Relaxed structures from a DFT study of perovskite SrTiO3 with 3 Ba for Sr in 4 formula units; lowest arrangement found, (110) film at 0% biaxial strain

They can include metastable forms, forms that only their symmetry keeps from distorting, and reference structures, such as a clean host or a free molecule. Many lattices were held, and may come from another functional. Learned potentials proposed many of the starting structures, and made any amorphous part.

A crystal, started in the perovskite structure (Ba3SrTi4O12), relaxed in PBEsol while clamped as a (110) film:
{"group": "Pm", "cell": {"a": 5.614, "b": 5.608, "c": 7.931, "beta": 90.17}, "sites": [["Ba", "1a", 0.4987, 0, 0.4985], ["Ba", "1a", 0.4988, 0, 0.9989], ["Ba", "1b", 0.9993, 0.5, 0.4985], ["O", "1a", 0.988, 0, 0.0055], ["O", "1a", 0.9886, 0, 0.5072], ["O", "1b", 0.4832, 0.5, 0.0055], ["O", "1b", 0.4889, 0.5, 0.5072], ["O", "2c", 0.2334, 0.2499, 0.7581], ["O", "2c", 0.2337, 0.2493, 0.2505], ["O", "2c", 0.7368, 0.2535, 0.2508], ["O", "2c", 0.7379, 0.2542, 0.7579], ["Sr", "1b", 0.0062, 0.5, 0.996], ["Ti", "1a", 0.0082, 0, 0.2412], ["Ti", "1a", 0.0086, 0, 0.7461], ["Ti", "1b", 0.5092, 0.5, 0.2415], ["Ti", "1b", 0.51, 0.5, 0.7463]]}

A crystal, started in the perovskite structure (Ba3SrTi4O12), relaxed in r2SCAN+rVV10 while clamped as a (110) film:
{"group": "Pm", "cell": {"a": 5.632, "b": 5.626, "c": 7.956, "beta": 90.18}, "sites": [["Ba", "1a", 0.4984, 0, 0.999], ["Ba", "1a", 0.4985, 0, 0.4987], ["Ba", "1b", 0.999, 0.5, 0.4987], ["O", "1a", 0.9881, 0, 0.0058], ["O", "1a", 0.9889, 0, 0.5078], ["O", "1b", 0.4838, 0.5, 0.0059], ["O", "1b", 0.4894, 0.5, 0.5078], ["O", "2c", 0.2329, 0.2493, 0.7583], ["O", "2c", 0.2333, 0.2489, 0.2499], ["O", "2c", 0.7368, 0.2543, 0.2502], ["O", "2c", 0.7378, 0.2551, 0.7581], ["Sr", "1b", 0.005, 0.5, 0.9965], ["Ti", "1a", 0.0087, 0, 0.2407], ["Ti", "1a", 0.0093, 0, 0.7461], ["Ti", "1b", 0.5098, 0.5, 0.2409], ["Ti", "1b", 0.5106, 0.5, 0.7463]]}

A crystal, started in the perovskite structure (Ba3SrTi4O12), relaxed in LDA while clamped as a (110) film:
{"group": "Pm", "cell": {"a": 5.553, "b": 5.55, "c": 7.849, "beta": 90.07}, "sites": [["Ba", "1a", 0.4972, 0, 0.4994], ["Ba", "1a", 0.4972, 0, 0.9996], ["Ba", "1b", 0.9976, 0.5, 0.4993], ["O", "1a", 0.9894, 0, 0.0041], ["O", "1a", 0.9897, 0, 0.5053], ["O", "1b", 0.4854, 0.5, 0.0041], ["O", "1b", 0.49, 0.5, 0.5053], ["O", "2c", 0.2357, 0.2509, 0.7574], ["O", "2c", 0.2361, 0.2505, 0.2497], ["O", "2c", 0.7394, 0.2527, 0.2499], ["O", "2c", 0.7402, 0.2533, 0.7574], ["Sr", "1b", 0.0029, 0.5, 0.9976], ["Ti", "1a", 0.0041, 0, 0.2435], ["Ti", "1a", 0.0044, 0, 0.7482], ["Ti", "1b", 0.5049, 0.5, 0.2437], ["Ti", "1b", 0.5054, 0.5, 0.7484]]}
